Relaxed surfaces of ZnO (P63mc)

Miller indices refer to the conventional cell with roughly a = 3.2 Å, c = 5.2 Å. A slab's termination, or an adsorbate's site, needn't be the most stable one. Unless it was free, the lattice is the bulk crystal's, which may come from another functional.

A (10-10) slab (12 O and 12 Zn atoms), relaxed in r2SCAN+rVV10:
24
Lattice="3.2306 0 0 0 5.2003 0 0 0 28.8614" pbc="T T F"
O 1.615 1.987 6.997
Zn 1.615 0.176 7.324
Zn 0 2.593 7.811
O 0 4.559 7.94
Zn 0 0.001 9.849
O 0 1.96 9.761
Zn 1.615 2.571 10.678
O 1.615 4.55 10.727
O 1.615 1.955 12.558
Zn 1.615 5.184 12.594
Zn 0 2.58 13.483
O 0 4.553 13.512
O 0 1.953 15.35
Zn 0 5.18 15.378
Zn 1.615 2.584 16.267
O 1.615 4.555 16.303
O 1.615 1.949 18.134
Zn 1.615 5.171 18.183
Zn 0 2.601 19.012
O 0 4.56 19.101
O 0 1.958 20.921
Zn 0 5.193 21.05
Zn 1.615 2.776 21.537
O 1.615 4.587 21.864

A (21-30) slab (20 O and 20 Zn atoms), relaxed in r2SCAN+rVV10:
40
Lattice="5.2003 0 0 0 8.5473 0 0 0 23.8096" pbc="T T F"
O 1.956 6.694 6.946
Zn 0.136 6.5 7.24
O 4.548 4.811 7.369
Zn 2.719 5.1 7.551
O 1.956 1.24 8.025
Zn 2.575 7.995 8.238
Zn 0.134 1.098 8.331
O 4.548 7.902 8.344
Zn 5.187 4.215 9.095
O 1.954 4.266 9.123
Zn 2.583 2.422 9.385
O 4.546 2.406 9.476
O 1.957 7.325 10.087
Zn 5.186 7.278 10.156
Zn 2.578 5.515 10.525
O 4.555 5.464 10.521
O 1.95 1.831 11.185
Zn 5.184 1.825 11.26
Zn 2.569 8.542 11.501
O 4.55 8.528 11.526
O 1.95 4.903 12.284
Zn 5.169 4.889 12.309
Zn 2.584 3.059 12.55
O 4.55 3.053 12.625
Zn 5.178 7.917 13.285
O 1.955 7.967 13.289
O 4.557 6.106 13.722
Zn 2.586 6.154 13.654
O 1.946 2.478 14.334
Zn 5.183 2.462 14.425
O 4.554 0.619 14.686
Zn 2.587 0.669 14.715
Zn 2.734 3.786 15.479
O 1.948 5.53 15.466
Zn 5.175 5.436 15.572
O 4.556 3.644 15.785
Zn 0.119 8.332 16.259
O 1.948 0.073 16.44
Zn 2.736 6.931 16.569
O 4.556 6.737 16.863

A (10-10) slab (16 O and 16 Zn atoms), relaxed in r2SCAN+rVV10 with the first 8 atoms held:
32
Lattice="3.2306 0 0 0 5.2003 0 0 0 34.4569" pbc="T T F"
Zn 0 0 15.363
O 0 1.976 15.363
Zn 1.615 2.6 16.296
O 1.615 4.576 16.296
Zn 1.615 0 18.161
O 1.615 1.976 18.161
Zn 0 2.6 19.094
O 0 4.576 19.094
O 1.615 1.995 7.003
Zn 1.615 0.182 7.325
Zn 0 2.599 7.818
O 0 4.565 7.94
Zn 0 0.009 9.849
O 0 1.967 9.766
Zn 1.615 2.579 10.684
O 1.615 4.558 10.726
O 1.615 1.968 12.566
Zn 1.615 5.198 12.59
Zn 0 2.593 13.495
O 0 4.567 13.505
O 0 1.967 20.952
Zn 0 5.193 20.962
Zn 1.615 2.598 21.867
O 1.615 4.568 21.891
O 1.615 1.958 23.731
Zn 1.615 5.179 23.773
Zn 0 2.609 24.608
O 0 4.567 24.691
O 0 1.965 26.517
Zn 0 5.199 26.639
Zn 1.615 2.782 27.132
O 1.615 4.595 27.454
